Relaxed structures: Im-3m K(110) on Cmcm TiSi2(021)

4 cells of K(110) on 3 of TiSi2(021), with [1-11] along [31-2]; the film is strained by +1.8% and −0.4% in the plane and +0.2% along its normal. The learned potential PET-MAD placed the film on the substrate, for up to three pairs of terminations. DFT then relaxed up to 6 Å on each side of the interface, with the rest of the substrate held and the rest of the film rigid, and the same atoms of each slab alone.

The interface (K16Si48Ti24), relaxed in r2SCAN+rVV10:
88
Lattice="5.2836 7.6333 0 -5.2836 7.6333 0 0 0 38.4" pbc="T T F"
Si -0.002 2.652 6.555
Si -1.763 10.286 6.555
Si 1.759 10.286 6.555
Si -3.523 6.154 6.913
Si 0 6.154 6.913
Si 3.522 6.154 6.913
Ti -3.524 8.674 7.607
Ti -0.001 8.674 7.607
Ti 3.521 8.674 7.607
Ti -1.762 4.281 7.832
Ti 1.76 4.281 7.832
Ti -0.001 11.914 7.832
Si -1.76 6.868 8.432
Si 1.762 6.868 8.432
Si 0.001 14.501 8.432
Si -0.001 2.443 8.862
Si -1.762 10.077 8.862
Si 1.76 10.077 8.862
Si -0.002 4.677 9.659
Si -1.763 12.31 9.659
Si 1.759 12.31 9.659
Si -3.52 7.742 10.06
Si 0.002 7.742 10.06
Si 3.524 7.742 10.06
Ti -1.762 2.666 10.731
Ti 1.76 2.666 10.731
Ti -0.001 10.3 10.731
Ti -1.762 5.973 10.996
Ti 1.761 5.973 10.996
Ti 0 13.607 10.996
Si 0 0.902 11.616
Si -1.761 8.536 11.616
Si 1.761 8.536 11.616
Si 0 4.025 11.982
Si -1.761 11.659 11.982
Si 1.761 11.659 11.982
Si -3.522 6.251 12.822
Si 0 6.251 12.822
Si 3.522 6.251 12.822
Si -3.519 9.379 13.214
Si 0 9.378 13.22
Si 3.519 9.379 13.214
Ti -1.764 4.324 13.821
Ti 1.763 4.324 13.821
Ti 0 11.953 13.822
Ti -1.758 7.6 14.126
Ti 1.757 7.6 14.126
Ti 0 15.239 14.124
Si 0 2.563 14.76
Si -1.761 10.19 14.778
Si 1.761 10.189 14.778
Si -3.53 5.62 15.16
Si -0.001 5.627 15.156
Si 3.53 5.62 15.16
Si -3.523 7.827 15.984
Si 0 7.829 16.012
Si 3.522 7.827 15.983
Si -1.753 3.436 16.412
Si 1.753 3.436 16.411
Si 0 11.065 16.435
Ti -1.768 6.019 16.966
Ti 1.767 6.019 16.965
Ti 0 13.648 16.997
Ti 0 1.632 17.131
Ti -1.77 9.253 17.175
Ti 1.769 9.253 17.175
Si -1.784 11.767 17.945
Si 1.783 11.766 17.946
Si 0 4.142 17.974
Si -3.549 7.611 18.293
Si -0.001 7.565 18.333
Si 3.547 7.61 18.293
K -0.005 10.222 20.404
K -2.066 5.732 20.537
K 2.057 5.729 20.535
K -0.011 1.747 20.601
K -0.029 12.916 24.34
K -2.521 8.912 24.393
K 2.452 8.907 24.393
K -0.035 4.923 24.565
K -0.043 1.223 28.07
K -2.685 5.04 28.07
K 2.599 5.04 28.07
K -0.043 8.856 28.07
K -0.042 5.038 31.822
K -2.684 8.855 31.822
K 2.6 8.855 31.822
K -0.042 12.672 31.822

The strained slab of Im-3m K(110) alone (K16), relaxed in r2SCAN+rVV10:
16
Lattice="5.2836 7.6333 0 -5.2836 7.6333 0 0 0 25.6" pbc="T T F"
K -0.017 1.676 7.211
K -2.639 5.496 7.248
K 2.58 5.508 7.205
K -0.033 9.351 7.221
K -0.045 5.118 10.941
K -2.703 8.912 10.933
K 2.612 8.914 10.931
K -0.056 12.711 10.921
K -0.063 1.183 14.643
K -2.705 5 14.643
K 2.579 4.999 14.643
K -0.063 8.816 14.643
K -0.062 4.998 18.395
K -2.704 8.815 18.395
K 2.58 8.815 18.395
K -0.062 12.632 18.395
